Relaxed point defects in CoIr2 (Immm)

Each is one defect in a periodic cell, named by the atoms that it adds and removes. Nearby atoms may have rearranged, and its site needn't be the most stable one. Unless it was free, the lattice is the bulk crystal's, which may come from another functional.

V in place of one Co atom (Co18Ir38V, net moment 28.7 μB), relaxed in r2SCAN:
57
Lattice="-5.3606 0 7.9203 -6.7007 -5.5815 -3.9601 -1.3401 -9.3025 3.9601" pbc="T T T"
Ir -6.699 -9.304 -1.306
Ir -6.701 -5.583 -1.296
Co -8.037 -11.172 0
Co -8.044 -7.444 0.004
Co -5.36 -7.443 0.003
Co -5.358 -3.719 0.003
Co -2.678 -3.719 -0.005
V 0 0 0
Ir -6.704 -13.03 1.303
Ir -9.375 -9.317 1.297
Ir -6.697 -9.305 1.302
Ir -4.019 -9.3 1.302
Ir -9.382 -5.581 1.3
Ir -6.705 -5.579 1.319
Ir -4.027 -5.571 1.294
Ir -4.016 -1.866 1.309
Ir -1.34 -1.856 1.305
Ir -8.04 -11.164 2.654
Ir -5.352 -11.156 2.663
Ir -10.721 -7.439 2.656
Ir -8.044 -7.447 2.652
Ir -5.358 -7.441 2.655
Ir -2.679 -7.449 2.657
Ir -5.362 -3.72 2.66
Ir -2.685 -3.736 2.663
Co -9.385 -13.021 3.961
Co -9.377 -9.301 3.962
Co -6.704 -9.3 3.96
Co -4.032 -9.302 3.963
Co -9.37 -5.582 3.957
Co -6.698 -5.584 3.961
Co -4.024 -5.583 3.959
Co -4.017 -1.863 3.959
Ir -8.039 -11.164 5.26
Ir -10.716 -11.148 5.258
Ir -10.723 -7.435 5.263
Ir -8.044 -7.443 5.266
Ir -5.358 -7.437 5.268
Ir -2.68 -7.445 5.264
Ir -8.049 -3.728 5.257
Ir -5.361 -3.72 5.266
Ir -12.061 -13.028 6.615
Ir -9.385 -13.019 6.611
Ir -9.374 -9.313 6.626
Ir -6.696 -9.305 6.601
Ir -4.02 -9.303 6.62
Ir -9.382 -5.584 6.618
Ir -6.705 -5.579 6.618
Ir -4.026 -5.567 6.623
Ir -6.697 -1.854 6.617
Co -10.723 -11.165 7.925
Co -8.043 -11.165 7.917
Co -8.042 -7.441 7.917
Co -5.358 -7.44 7.916
Co -5.364 -3.712 7.92
Ir -6.7 -9.301 9.217
Ir -6.702 -5.58 9.226

V in place of one Ir atom (Co19Ir37V, net moment 30.7 μB), relaxed in r2SCAN:
57
Lattice="-5.3606 0 7.9203 -6.7007 -5.5815 -3.9601 -1.3401 -9.3025 3.9601" pbc="T T T"
Ir -6.698 -9.292 -1.303
V -6.7 -5.581 -1.324
Co -8.04 -11.166 0.002
Co -8.05 -7.449 0.004
Co -5.354 -7.444 0.003
Co -5.356 -3.717 0.001
Co -2.685 -3.726 -0.004
Ir -6.703 -5.582 1.214
Ir -6.72 -13.053 1.327
Ir -9.381 -9.309 1.305
Ir -6.702 -9.308 1.308
Ir -4.019 -9.302 1.307
Ir -9.377 -5.583 1.298
Ir -4.027 -5.58 1.294
Ir -1.32 -1.833 1.329
Ir -8.041 -11.176 2.654
Ir -5.356 -11.169 2.659
Ir -10.719 -7.442 2.657
Ir -8.036 -7.439 2.656
Ir -5.364 -7.443 2.654
Ir -2.682 -7.437 2.659
Ir -8.038 -3.723 2.655
Ir -5.365 -3.721 2.651
Ir -2.684 -3.72 2.656
Co -9.388 -13.02 3.964
Co -9.369 -9.309 3.954
Co -6.698 -9.303 3.958
Co -4.013 -9.301 3.97
Co -9.383 -5.581 3.961
Co -6.704 -5.582 3.969
Co -4.038 -5.579 3.951
Co -4.025 -1.861 3.959
Ir -10.723 -11.154 5.266
Ir -8.045 -11.163 5.262
Ir -5.355 -11.157 5.269
Ir -2.661 -7.473 5.288
Ir -10.742 -7.412 5.285
Ir -8.046 -7.433 5.267
Ir -5.354 -7.446 5.267
Ir -8.047 -3.728 5.267
Ir -5.358 -3.717 5.263
Ir -12.059 -13.025 6.618
Ir -9.378 -9.296 6.617
Ir -6.715 -9.3 6.621
Ir -4.001 -9.304 6.617
Ir -9.403 -5.582 6.616
Ir -6.685 -5.582 6.618
Ir -4.021 -5.586 6.617
Ir -6.703 -1.864 6.617
Co -10.71 -11.156 7.916
Co -8.039 -11.169 7.917
Co -8.036 -7.439 7.92
Co -5.366 -7.443 7.922
Co -5.359 -3.713 7.924
Ir -6.701 -9.302 9.225
Ir -6.699 -5.578 9.232
Co -6.701 -9.301 11.867
